Relaxed structures from a DFT study of one In atom on free-standing monolayer 1H-WSe2 with O in place of one Se of the upper face

They can include metastable forms and reference structures, such as a clean host or a free molecule. Learned potentials proposed many of the starting structures, and made any amorphous part.

A slab (InOSe53W27, net moment 1 μB), relaxed in r2SCAN+rVV10:
82
Lattice="14.8463 8.5715 0 -14.8463 8.5715 0 0 0 17" pbc="T T F"
Se -0.001 0.006 5.975
Se -4.958 2.868 6.2
Se -1.666 2.862 6.152
Se 1.664 2.862 6.152
Se 4.956 2.868 6.199
Se -9.895 5.718 6.192
Se -6.601 5.722 6.212
Se -3.304 5.717 6.205
Se -0.001 5.727 6.187
Se 3.303 5.717 6.204
Se 6.599 5.723 6.212
Se 9.893 5.717 6.192
Se -11.542 8.591 6.154
Se -8.25 8.582 6.209
Se -4.95 8.577 6.217
Se -1.654 8.574 6.211
Se 1.652 8.574 6.212
Se 4.948 8.577 6.217
Se 8.247 8.582 6.209
Se 11.539 8.59 6.154
Se -6.597 11.433 6.212
Se -3.295 11.431 6.208
Se -0.001 11.421 6.196
Se 3.292 11.432 6.209
Se 6.595 11.433 6.212
Se -1.645 14.278 6.166
Se 1.643 14.278 6.166
W -1.58 0.917 7.748
W 1.577 0.918 7.748
W -0.001 3.793 7.819
W -11.562 6.693 7.826
W 11.56 6.692 7.826
W -0.001 15.337 7.751
W -6.601 3.816 7.873
W -3.291 3.797 7.853
W 3.289 3.798 7.853
W 6.599 3.816 7.873
W -8.26 6.674 7.868
W -4.948 6.667 7.877
W -1.651 6.659 7.865
W 1.649 6.66 7.865
W 4.946 6.668 7.877
W 8.258 6.674 7.868
W -9.92 9.534 7.856
W -6.603 9.531 7.878
W -3.298 9.531 7.878
W -0.001 9.527 7.873
W 3.296 9.532 7.878
W 6.6 9.531 7.878
W 9.918 9.534 7.856
W -4.942 12.392 7.868
W -1.631 12.388 7.857
W 1.628 12.389 7.857
W 4.94 12.393 7.868
O -0.003 0.016 8.8
Se -1.61 2.784 9.475
Se 1.608 2.784 9.475
Se -4.937 2.859 9.524
Se 4.935 2.859 9.524
Se -9.928 5.738 9.516
Se -6.607 5.722 9.535
Se -3.291 5.696 9.529
Se -0.001 5.683 9.511
Se 3.289 5.696 9.529
Se 6.605 5.722 9.535
Se 9.926 5.738 9.516
Se -11.637 8.587 9.484
Se -8.272 8.581 9.529
Se -4.95 8.576 9.54
Se -1.649 8.564 9.534
Se 1.647 8.564 9.534
Se 4.948 8.576 9.54
Se 8.27 8.581 9.529
Se 11.635 8.586 9.484
Se -6.594 11.44 9.536
Se -3.285 11.449 9.53
Se -0.001 11.438 9.533
Se 3.283 11.45 9.53
Se 6.592 11.44 9.536
Se -1.613 14.36 9.48
Se 1.61 14.36 9.48
In -0.002 16.745 11.025

A slab (InOSe53W27, net moment 1 μB), relaxed in r2SCAN+rVV10:
82
Lattice="14.8463 8.5715 0 -14.8463 8.5715 0 0 0 17" pbc="T T F"
Se -0.007 0.02 5.974
Se -4.963 2.882 6.199
Se -1.67 2.877 6.153
Se 1.659 2.88 6.165
Se 4.955 2.885 6.196
Se -9.9 5.733 6.191
Se -6.604 5.737 6.212
Se -3.309 5.732 6.208
Se -0.005 5.74 6.192
Se 3.299 5.731 6.208
Se 6.594 5.739 6.212
Se 9.886 5.731 6.187
Se -11.544 8.604 6.165
Se -8.254 8.598 6.209
Se -4.954 8.592 6.217
Se -1.657 8.589 6.212
Se 1.647 8.591 6.212
Se 4.943 8.592 6.217
Se 8.243 8.597 6.204
Se 11.535 8.605 6.151
Se -6.6 11.448 6.211
Se -3.3 11.447 6.204
Se -0.006 11.439 6.199
Se 3.289 11.447 6.209
Se 6.59 11.449 6.212
Se -1.647 14.293 6.152
Se 1.636 14.294 6.154
W -1.585 0.932 7.747
W -0.006 15.341 7.747
W 1.563 0.926 7.75
W -0.016 3.808 7.826
W -11.577 6.69 7.826
W 11.561 6.699 7.819
W -6.605 3.831 7.873
W -3.297 3.809 7.856
W 3.301 3.813 7.857
W 6.595 3.831 7.873
W -8.263 6.69 7.868
W -4.954 6.684 7.877
W -1.651 6.676 7.867
W 1.644 6.678 7.868
W 4.943 6.684 7.877
W 8.254 6.694 7.865
W -6.607 9.546 7.877
W -3.302 9.548 7.877
W -0.006 9.543 7.873
W 3.291 9.546 7.877
W 6.598 9.545 7.877
W 9.913 9.545 7.853
W -9.916 9.56 7.857
W -4.943 12.407 7.865
W -1.645 12.417 7.853
W 1.629 12.418 7.856
W 4.937 12.41 7.867
O -0.015 0.016 8.799
Se -1.618 2.796 9.484
Se 1.604 2.81 9.479
Se -4.945 2.869 9.524
Se 4.939 2.876 9.532
Se -6.611 5.736 9.536
Se -3.296 5.712 9.529
Se -0.006 5.7 9.515
Se 3.288 5.714 9.53
Se 6.605 5.74 9.534
Se -9.934 5.751 9.516
Se 9.924 5.753 9.511
Se -11.632 8.591 9.48
Se -8.275 8.597 9.53
Se -4.953 8.592 9.54
Se -1.653 8.583 9.535
Se 1.642 8.585 9.536
Se 4.944 8.593 9.54
Se 8.268 8.596 9.529
Se 11.631 8.596 9.475
Se -6.594 11.457 9.534
Se -3.288 11.469 9.529
Se -0.009 11.462 9.524
Se 3.278 11.467 9.528
Se 6.587 11.455 9.535
Se -1.607 14.381 9.474
Se 1.592 14.378 9.484
In 0.33 0.211 11.026

A slab (InOSe53W27, net moment 1 μB), relaxed in r2SCAN+rVV10:
82
Lattice="14.8463 8.5715 0 -14.8463 8.5715 0 0 0 17" pbc="T T F"
In 0 15.02 5.653
Se -0.001 0.051 7.719
Se -11.532 8.599 7.942
Se 11.53 8.599 7.942
Se -4.963 2.866 8.001
Se -1.672 2.862 7.952
Se 1.67 2.862 7.953
Se 4.961 2.866 8.001
Se -9.888 5.713 7.991
Se -6.6 5.716 8.017
Se -3.306 5.713 8.008
Se -0.001 5.72 7.989
Se 3.304 5.713 8.007
Se 6.597 5.716 8.017
Se 9.885 5.713 7.991
Se -8.244 8.574 8.011
Se -4.952 8.566 8.023
Se -1.657 8.559 8.015
Se 1.655 8.559 8.015
Se 4.95 8.566 8.022
Se 8.242 8.574 8.01
Se -6.598 11.425 8.017
Se -3.305 11.414 8.003
Se -0.001 11.391 7.981
Se 3.303 11.414 8.003
Se 6.596 11.425 8.017
Se -1.664 14.256 7.974
Se 1.661 14.256 7.975
W -13.273 9.476 9.542
W 13.27 9.476 9.542
W -0.002 15.373 9.537
W -0.002 3.785 9.617
W -11.553 6.706 9.619
W 11.551 6.706 9.618
W -3.294 3.794 9.654
W 3.292 3.794 9.654
W 6.599 3.809 9.678
W -1.65 6.648 9.67
W 1.649 6.647 9.669
W -8.259 6.668 9.671
W -4.948 6.659 9.684
W 4.945 6.659 9.683
W 8.257 6.668 9.671
W -9.919 9.528 9.653
W -6.602 9.523 9.683
W -3.301 9.524 9.68
W -0.001 9.517 9.671
W 3.299 9.524 9.68
W 6.6 9.523 9.683
W 9.917 9.528 9.653
W -4.938 12.386 9.668
W -1.629 12.352 9.65
W 1.627 12.352 9.65
W 4.936 12.386 9.668
W 8.245 12.381 9.678
O -0.002 0.016 10.54
Se -1.589 14.358 11.243
Se 1.586 14.358 11.243
Se -4.935 2.848 11.327
Se -1.612 2.766 11.268
Se 1.61 2.766 11.268
Se 4.933 2.849 11.328
Se -9.939 5.738 11.315
Se -6.61 5.715 11.342
Se -3.29 5.685 11.336
Se -0.001 5.667 11.316
Se 3.288 5.685 11.336
Se 6.608 5.715 11.342
Se 9.937 5.738 11.314
Se -11.648 8.588 11.277
Se -8.277 8.575 11.333
Se -4.95 8.569 11.347
Se -1.648 8.556 11.336
Se 1.646 8.556 11.336
Se 4.948 8.569 11.347
Se 8.275 8.575 11.333
Se 11.646 8.588 11.277
Se -6.591 11.435 11.34
Se -3.282 11.445 11.333
Se -0.001 11.43 11.334
Se 3.28 11.444 11.333
Se 6.589 11.435 11.339

A slab (InOSe53W27, net moment 1 μB), relaxed in r2SCAN+rVV10:
82
Lattice="14.8463 8.5715 0 -14.8463 8.5715 0 0 0 17" pbc="T T F"
In -0.003 3.78 5.697
Se -0.001 17.09 7.687
Se -1.698 2.806 7.925
Se 1.696 2.806 7.924
Se -3.323 5.701 7.948
Se -0.001 5.738 7.946
Se 3.321 5.702 7.948
Se -11.545 8.55 7.914
Se 11.543 8.55 7.914
Se -1.645 14.242 7.914
Se 1.643 14.242 7.914
Se -6.61 5.696 7.977
Se 6.607 5.696 7.977
Se -8.252 8.552 7.97
Se -4.957 8.556 7.982
Se -1.661 8.558 7.971
Se 1.659 8.558 7.971
Se 4.955 8.556 7.982
Se 8.25 8.552 7.97
Se -9.88 11.411 7.96
Se -6.596 11.405 7.975
Se -3.301 11.407 7.967
Se -0.001 11.396 7.957
Se 3.299 11.407 7.967
Se 6.594 11.405 7.975
Se 9.878 11.411 7.96
Se -4.954 14.257 7.952
Se 4.952 14.257 7.952
W -13.308 9.408 9.502
W 13.306 9.408 9.502
W -0.001 15.314 9.503
W -3.311 3.795 9.608
W -0.001 3.775 9.562
W 3.308 3.795 9.608
W -8.267 6.649 9.632
W -4.95 6.641 9.636
W -1.679 6.636 9.619
W 1.677 6.636 9.62
W 4.947 6.641 9.636
W 8.265 6.649 9.632
W -9.925 9.503 9.614
W -6.61 9.506 9.642
W -3.301 9.511 9.639
W -0.001 9.5 9.629
W 3.298 9.511 9.639
W 6.608 9.506 9.642
W 9.923 9.503 9.614
W -8.245 12.358 9.636
W -4.943 12.365 9.632
W -1.639 12.366 9.614
W 1.636 12.366 9.614
W 4.941 12.365 9.632
W 8.243 12.358 9.636
W -3.28 15.224 9.581
W 3.277 15.225 9.581
O -0.001 17.097 10.538
Se -1.61 2.743 11.202
Se 1.608 2.743 11.202
Se -0.001 5.656 11.249
Se -11.656 8.556 11.233
Se 11.654 8.556 11.233
Se -1.591 14.336 11.231
Se 1.589 14.336 11.231
Se -6.611 5.696 11.297
Se -3.296 5.671 11.296
Se 3.294 5.671 11.296
Se 6.609 5.696 11.297
Se -1.651 8.538 11.291
Se 1.649 8.538 11.291
Se -8.283 8.554 11.293
Se -4.954 8.551 11.301
Se 4.951 8.551 11.301
Se 8.28 8.554 11.293
Se -9.917 11.401 11.283
Se -6.595 11.413 11.303
Se -3.284 11.428 11.295
Se -0.001 11.418 11.287
Se 3.282 11.428 11.295
Se 6.593 11.413 11.303
Se 9.915 11.401 11.283
Se -4.91 14.283 11.28
Se 4.908 14.283 11.28

A slab (InOSe53W27, net moment 1 μB), relaxed in r2SCAN+rVV10:
82
Lattice="14.8463 8.5715 0 -14.8463 8.5715 0 0 0 17" pbc="T T F"
Se 0.386 16.914 6.595
Se -11.332 8.496 6.813
Se 1.844 14.118 6.8
Se 1.606 2.789 6.943
Se -9.762 5.641 6.892
Se 6.527 5.645 6.95
Se -6.526 5.712 6.943
Se -0.014 5.808 6.938
Se -3.297 5.998 6.853
Se 8.023 8.442 6.863
Se 4.885 8.502 6.947
Se 11.29 8.525 6.93
Se -8.162 8.562 6.918
Se 1.648 8.57 6.94
Se -4.931 8.674 6.948
Se -1.624 8.684 6.944
Se -9.91 11.399 6.928
Se -6.604 11.449 6.941
Se 0.044 11.44 6.925
Se 3.377 11.353 6.912
Se 6.654 11.376 6.944
Se -1.605 14.282 6.91
Se -4.87 2.838 7.03
Se -1.691 3.103 6.958
Se 3.256 5.66 6.954
Se 9.849 5.703 6.953
Se -3.281 11.487 6.952
W -12.994 9.311 8.463
W 0.287 15.088 8.455
W 3.419 15.165 8.513
W -3.071 1.818 8.65
W 3.264 3.732 8.599
W -6.579 3.813 8.62
W 0.02 3.937 8.614
W -3.273 4.318 8.635
W 4.893 6.604 8.625
W 8.14 6.616 8.627
W -8.173 6.656 8.588
W 1.637 6.681 8.619
W -4.933 6.785 8.623
W -1.657 6.812 8.626
In 13.698 8.796 8.623
W 9.496 9.292 8.635
W -9.83 9.476 8.575
W 3.29 9.491 8.612
W 6.518 9.457 8.623
W -6.583 9.567 8.613
W -3.275 9.607 8.624
W 0.036 9.571 8.612
W -8.28 12.335 8.615
W 1.756 12.333 8.571
W 5.009 12.325 8.586
W -4.964 12.395 8.619
W -1.591 12.423 8.595
W -3.317 15.173 8.607
O -14.263 8.238 9.604
Se 1.577 2.658 10.181
Se -4.888 2.846 10.243
Se -9.825 5.676 10.229
Se -11.442 8.47 10.225
Se 1.803 14.226 10.23
Se -1.5 14.365 10.208
Se -1.681 3.122 10.311
Se 3.246 5.633 10.28
Se 6.523 5.633 10.299
Se -6.56 5.726 10.278
Se 9.866 5.702 10.285
Se -0.006 5.8 10.302
Se 4.873 8.51 10.295
Se 11.286 8.503 10.328
Se -8.206 8.555 10.267
Se 1.648 8.58 10.292
Se -4.942 8.68 10.295
Se -1.614 8.695 10.3
Se -9.932 11.362 10.266
Se -6.609 11.444 10.293
Se 3.358 11.396 10.27
Se 6.624 11.399 10.277
Se -3.258 11.511 10.278
Se 0.064 11.477 10.261
Se -3.303 6.01 10.405
Se 8.011 8.443 10.397

A slab (InOSe53W27, net moment 1 μB), relaxed in r2SCAN+rVV10:
82
Lattice="14.8463 8.5715 0 -14.8463 8.5715 0 0 0 17" pbc="T T F"
Se 0.086 0.282 6.579
Se 1.679 3.227 6.644
Se -2.11 13.997 6.669
Se -1.663 2.932 6.818
Se -0.04 5.858 6.837
Se -11.601 8.563 6.846
Se 1.865 14.222 6.835
Se 5.145 14.155 6.803
Se 4.915 2.867 6.856
Se -6.555 5.639 6.902
Se 9.71 5.628 6.874
Se -3.315 5.701 6.882
Se 6.532 5.711 6.893
Se 3.305 5.843 6.867
Se -8.291 8.518 6.886
Se -5.031 8.49 6.894
Se 8.276 8.538 6.911
Se 11.633 8.504 6.908
Se -1.711 8.581 6.893
Se 1.638 8.632 6.901
Se 4.963 8.601 6.908
Se -3.479 11.272 6.878
Se -6.698 11.363 6.896
Se -0.064 11.405 6.909
Se 3.323 11.417 6.912
Se 6.652 11.357 6.913
Se 9.924 11.366 6.897
W 1.595 1.493 8.344
W -1.477 1.03 8.437
W 1.356 16.185 8.389
W -3.283 3.795 8.542
W 0.012 3.947 8.464
W 3.278 3.917 8.502
W -1.688 6.687 8.549
W 1.625 6.727 8.542
W -9.944 9.53 8.516
In -0.537 14.546 8.539
W 3.634 15.032 8.533
W -3.51 15.105 8.545
W 6.52 3.795 8.553
W -8.205 6.598 8.566
W -4.953 6.609 8.572
W 8.168 6.628 8.572
W 4.93 6.709 8.57
W -3.412 9.429 8.573
W -6.673 9.457 8.566
W -0.05 9.521 8.567
W 3.311 9.538 8.581
W 6.634 9.484 8.587
W 9.965 9.468 8.561
W -1.866 12.168 8.562
W -5.074 12.299 8.567
W 1.637 12.321 8.563
W 5.026 12.341 8.579
W 8.291 12.316 8.578
O 0.177 0.431 9.439
Se 11.749 8.514 10.125
Se -11.729 8.583 10.066
Se 4.862 2.849 10.191
Se -1.569 2.857 10.157
Se 1.618 3.059 10.226
Se -6.561 5.647 10.247
Se -3.289 5.675 10.231
Se 6.526 5.692 10.241
Se -0.028 5.775 10.201
Se 3.273 5.777 10.215
Se -8.338 8.537 10.214
Se 8.303 8.535 10.242
Se -1.703 8.557 10.235
Se 1.626 8.6 10.229
Se -6.714 11.366 10.232
Se -0.066 11.408 10.222
Se 3.306 11.435 10.244
Se 9.963 11.363 10.228
Se 1.785 14.328 10.196
Se 9.733 5.636 10.252
Se -5.037 8.492 10.251
Se 4.955 8.585 10.256
Se -3.474 11.279 10.259
Se 6.653 11.367 10.256
Se 5.107 14.187 10.323
Se -2.083 14.02 10.421

A slab (InOSe53W27, net moment 1 μB), relaxed in r2SCAN+rVV10:
82
Lattice="14.8463 8.5715 0 -14.8463 8.5715 0 0 0 17" pbc="T T F"
In 13.014 9.625 5.653
Se 0.047 17.114 7.72
Se 1.685 2.852 7.942
Se -1.63 14.254 7.942
Se -1.665 2.88 7.973
Se -6.603 5.722 8.015
Se -3.306 5.722 8.003
Se 0.007 5.72 7.991
Se 3.307 5.712 8.011
Se 6.599 5.712 8.017
Se -11.529 8.583 7.954
Se -8.243 8.573 8.008
Se -4.949 8.572 8.022
Se -1.65 8.568 8.017
Se 1.654 8.566 8.017
Se 4.946 8.567 8.022
Se 8.235 8.57 8.002
Se 11.517 8.57 7.973
Se -9.88 11.43 8.001
Se -6.594 11.424 8.017
Se -3.296 11.419 8.011
Se 0.005 11.408 8.001
Se 3.298 11.42 8.008
Se 6.587 11.425 8.015
Se 9.868 11.443 7.98
Se -4.953 14.272 7.991
Se 1.647 14.26 7.954
Se 4.957 14.278 7.989
W 1.573 0.907 9.543
W 13.315 9.453 9.536
W -0.001 15.323 9.543
W -3.332 3.801 9.65
W 0.035 3.781 9.618
W 9.886 9.553 9.649
W -3.259 15.218 9.618
W 3.282 15.246 9.618
W 3.296 3.785 9.654
W -8.261 6.672 9.67
W -4.945 6.663 9.68
W -1.648 6.65 9.667
W 1.648 6.652 9.671
W 4.95 6.66 9.683
W 8.261 6.669 9.667
W -9.911 9.522 9.655
W -6.603 9.521 9.684
W -3.295 9.522 9.683
W 0.002 9.518 9.678
W 3.297 9.525 9.684
W 6.601 9.519 9.68
W -8.244 12.378 9.678
W -4.94 12.385 9.671
W -1.633 12.392 9.654
W 1.643 12.389 9.655
W 4.936 12.386 9.67
W 8.245 12.38 9.67
O 0.015 17.132 10.539
Se -1.615 2.763 11.242
Se 11.644 8.585 11.242
Se 1.617 2.758 11.278
Se -6.61 5.715 11.336
Se -3.291 5.687 11.333
Se 0.003 5.663 11.314
Se 3.291 5.683 11.333
Se 6.611 5.714 11.34
Se -11.642 8.579 11.269
Se -8.274 8.572 11.337
Se -4.948 8.569 11.347
Se -1.645 8.557 11.34
Se 1.648 8.558 11.342
Se 4.95 8.568 11.347
Se 8.274 8.574 11.333
Se -9.909 11.415 11.328
Se -6.59 11.433 11.342
Se -3.279 11.447 11.333
Se 0.003 11.441 11.328
Se 3.283 11.447 11.337
Se 6.59 11.434 11.336
Se 9.902 11.423 11.333
Se -4.905 14.305 11.314
Se 4.912 14.304 11.317
Se -1.582 14.359 11.278
Se 1.593 14.36 11.269
